Relaxed structures: monolayer PtS2 on Ni(111)

The learned potential PET-MAD placed the sheet on the contact. DFT then relaxed the sheet and the contact's outer planes.

The sheet on a slab of the contact (Ni95Pt9S18), relaxed in r2SCAN+rVV10:
122
Lattice="10.5698 0 0 -5.2849 9.1538 0 0 0 26.5585" pbc="T T F"
Ni 1.391 0.161 6.972
Ni 5.563 0.642 6.972
Ni 9.735 1.124 6.972
Ni 3.338 1.606 6.972
Ni 7.51 2.088 6.972
Ni 1.113 2.57 6.972
Ni 5.285 3.051 6.972
Ni -1.113 3.533 6.972
Ni 3.06 4.015 6.972
Ni 7.232 4.497 6.972
Ni 0.835 4.978 6.972
Ni 5.007 5.46 6.972
Ni -1.391 5.942 6.972
Ni 2.782 6.424 6.972
Ni -3.616 6.905 6.972
Ni 0.556 7.387 6.972
Ni 4.729 7.869 6.972
Ni -1.669 8.351 6.972
Ni 2.503 8.833 6.972
Ni 0 0 8.967
Ni 4.172 0.482 8.967
Ni 8.345 0.964 8.967
Ni 1.947 1.445 8.967
Ni 6.119 1.927 8.967
Ni -0.278 2.409 8.967
Ni 3.894 2.891 8.967
Ni 8.067 3.372 8.967
Ni 1.669 3.854 8.967
Ni 5.841 4.336 8.967
Ni -0.556 4.818 8.967
Ni 3.616 5.3 8.967
Ni -2.781 5.781 8.967
Ni 1.391 6.263 8.967
Ni 5.563 6.745 8.967
Ni -0.835 7.227 8.967
Ni 3.338 7.708 8.967
Ni -3.06 8.19 8.967
Ni 1.113 8.672 8.967
Ni 2.782 0.321 10.977
Ni 6.954 0.803 10.977
Ni 0.556 1.285 10.977
Ni 4.729 1.766 10.977
Ni 8.901 2.248 10.977
Ni 2.503 2.73 10.977
Ni 6.676 3.212 10.977
Ni 0.278 3.694 10.977
Ni 4.45 4.175 10.977
Ni -1.947 4.657 10.977
Ni 2.225 5.139 10.977
Ni 6.397 5.621 10.977
Ni 0 6.103 10.977
Ni 4.172 6.584 10.977
Ni -2.225 7.066 10.977
Ni 1.947 7.548 10.977
Ni -4.45 8.03 10.977
Ni -0.278 8.511 10.977
Ni 3.894 8.993 10.977
Ni 1.391 0.161 12.991
Ni 5.563 0.642 12.991
Ni 9.735 1.124 12.991
Ni 3.338 1.606 12.991
Ni 7.51 2.088 12.991
Ni 1.113 2.57 12.991
Ni 5.285 3.051 12.991
Ni -1.113 3.533 12.991
Ni 3.06 4.015 12.991
Ni 7.232 4.497 12.991
Ni 0.835 4.978 12.991
Ni 5.007 5.46 12.991
Ni -1.391 5.942 12.991
Ni 2.782 6.424 12.991
Ni -3.616 6.905 12.991
Ni 0.556 7.387 12.991
Ni 4.729 7.869 12.991
Ni -1.669 8.351 12.991
Ni 2.503 8.833 12.991
Ni -3.06 8.19 14.945
Ni 10.55 0.002 14.999
Ni 4.184 0.498 14.998
Ni 8.357 0.974 14.99
Ni 1.965 1.422 15.015
Ni 6.121 1.911 14.99
Ni -0.281 2.393 15.013
Ni 3.889 2.912 15.007
Ni 8.051 3.379 14.99
Ni 1.643 3.855 15.023
Ni 5.856 4.341 15.013
Ni -0.535 4.811 15.007
Ni 3.629 5.277 15.022
Ni -2.773 5.762 14.999
Ni 1.405 6.286 15.023
Ni 5.575 6.772 15.015
Ni -0.863 7.223 15.015
Ni 3.322 7.693 15.006
Ni 1.101 8.682 15.013
S 5.76 1.041 16.943
S 9.305 1.097 16.939
S 3.969 4.072 16.931
S 7.484 4.137 16.942
S 0.434 4.173 16.932
S 2.287 7.184 16.932
S 2.2 1.087 17.088
S 5.758 7.145 17.088
S -1.268 7.197 17.089
Pt 0.453 0.048 18.311
Pt 3.991 0.076 18.311
Pt 7.522 0.059 18.263
Pt -1.297 3.114 18.263
Pt 2.208 3.121 18.308
Pt 5.752 3.102 18.263
Pt 3.993 6.135 18.308
Pt -3.038 6.151 18.312
Pt 0.49 6.174 18.309
S 4.015 2.113 19.545
S 7.516 2.092 19.507
S -1.286 5.113 19.545
S 2.23 5.143 19.545
S 3.962 8.203 19.544
S 0.444 2.084 19.55
S 5.772 5.126 19.55
S -3.054 8.195 19.584
S 0.474 8.219 19.551

The sheet on a slab of the contact (Ni114Pt9S18), relaxed in r2SCAN+rVV10:
141
Lattice="10.5698 0 0 -5.2849 9.1538 0 0 0 28.5664" pbc="T T F"
Ni 2.782 0.321 6.971
Ni 6.954 0.803 6.971
Ni 0.556 1.285 6.971
Ni 4.729 1.766 6.971
Ni 8.901 2.248 6.971
Ni 2.503 2.73 6.971
Ni 6.676 3.212 6.971
Ni 0.278 3.694 6.971
Ni 4.45 4.175 6.971
Ni -1.947 4.657 6.971
Ni 2.225 5.139 6.971
Ni 6.397 5.621 6.971
Ni 0 6.103 6.971
Ni 4.172 6.584 6.971
Ni -2.225 7.066 6.971
Ni 1.947 7.548 6.971
Ni -4.45 8.03 6.971
Ni -0.278 8.511 6.971
Ni 3.894 8.993 6.971
Ni 1.391 0.161 8.966
Ni 5.563 0.642 8.966
Ni 9.735 1.124 8.966
Ni 3.338 1.606 8.966
Ni 7.51 2.088 8.966
Ni 1.113 2.57 8.966
Ni 5.285 3.051 8.966
Ni -1.113 3.533 8.966
Ni 3.06 4.015 8.966
Ni 7.232 4.497 8.966
Ni 0.835 4.978 8.966
Ni 5.007 5.46 8.966
Ni -1.391 5.942 8.966
Ni 2.782 6.424 8.966
Ni -3.616 6.905 8.966
Ni 0.556 7.387 8.966
Ni 4.729 7.869 8.966
Ni -1.669 8.351 8.966
Ni 2.503 8.833 8.966
Ni 0 0 10.977
Ni 4.172 0.482 10.977
Ni 8.345 0.964 10.977
Ni 1.947 1.445 10.977
Ni 6.119 1.927 10.977
Ni -0.278 2.409 10.977
Ni 3.894 2.891 10.977
Ni 8.067 3.372 10.977
Ni 1.669 3.854 10.977
Ni 5.841 4.336 10.977
Ni -0.556 4.818 10.977
Ni 3.616 5.3 10.977
Ni -2.781 5.781 10.977
Ni 1.391 6.263 10.977
Ni 5.563 6.745 10.977
Ni -0.835 7.227 10.977
Ni 3.338 7.708 10.977
Ni -3.06 8.19 10.977
Ni 1.113 8.672 10.977
Ni 2.782 0.321 12.992
Ni 6.954 0.803 12.992
Ni 0.556 1.285 12.992
Ni 4.729 1.766 12.992
Ni 8.901 2.248 12.992
Ni 2.503 2.73 12.992
Ni 6.676 3.212 12.992
Ni 0.278 3.694 12.992
Ni 4.45 4.175 12.992
Ni -1.947 4.657 12.992
Ni 2.225 5.139 12.992
Ni 6.397 5.621 12.992
Ni 0 6.103 12.992
Ni 4.172 6.584 12.992
Ni -2.225 7.066 12.992
Ni 1.947 7.548 12.992
Ni -4.45 8.03 12.992
Ni -0.278 8.511 12.992
Ni 3.894 8.993 12.992
Ni 1.391 0.161 15.003
Ni 5.563 0.642 15.003
Ni 9.735 1.124 15.003
Ni 3.338 1.606 15.003
Ni 7.51 2.088 15.003
Ni 1.113 2.57 15.003
Ni 5.285 3.051 15.003
Ni -1.113 3.533 15.003
Ni 3.06 4.015 15.003
Ni 7.232 4.497 15.003
Ni 0.835 4.978 15.003
Ni 5.007 5.46 15.003
Ni -1.391 5.942 15.003
Ni 2.782 6.424 15.003
Ni -3.616 6.905 15.003
Ni 0.556 7.387 15.003
Ni 4.729 7.869 15.003
Ni -1.669 8.351 15.003
Ni 2.503 8.833 15.003
Ni 10.549 0.003 17.014
Ni 4.185 0.498 17.013
Ni 8.354 0.972 17.001
Ni 1.964 1.423 17.025
Ni 6.122 1.914 17.001
Ni -0.282 2.392 17.028
Ni 3.888 2.911 17.018
Ni 8.054 3.376 17.001
Ni 1.643 3.855 17.037
Ni 5.856 4.34 17.028
Ni -0.536 4.813 17.017
Ni 3.628 5.277 17.037
Ni -2.774 5.761 17.014
Ni 1.405 6.285 17.038
Ni 5.574 6.771 17.025
Ni -0.862 7.223 17.025
Ni 3.324 7.694 17.017
Ni -3.06 8.19 16.959
Ni 1.101 8.683 17.027
S 9.308 1.099 18.945
S 3.969 4.076 18.939
S 7.482 4.143 18.947
S 0.434 4.174 18.94
S 2.285 7.186 18.94
S 5.758 1.041 18.95
S 2.202 1.086 19.097
S -1.272 7.2 19.098
S 5.761 7.15 19.096
Pt 0.454 0.051 20.321
Pt 3.991 0.077 20.322
Pt 7.523 0.062 20.269
Pt -1.298 3.117 20.268
Pt 2.209 3.122 20.313
Pt 5.751 3.105 20.269
Pt 3.993 6.139 20.313
Pt -3.04 6.155 20.322
Pt 0.488 6.176 20.314
S 7.516 2.095 21.512
S 2.23 5.145 21.549
S 0.444 2.09 21.556
S 4.014 2.116 21.551
S -1.286 5.116 21.552
S 5.769 5.127 21.556
S -3.054 8.197 21.595
S 0.477 8.22 21.556
S 3.963 8.205 21.55
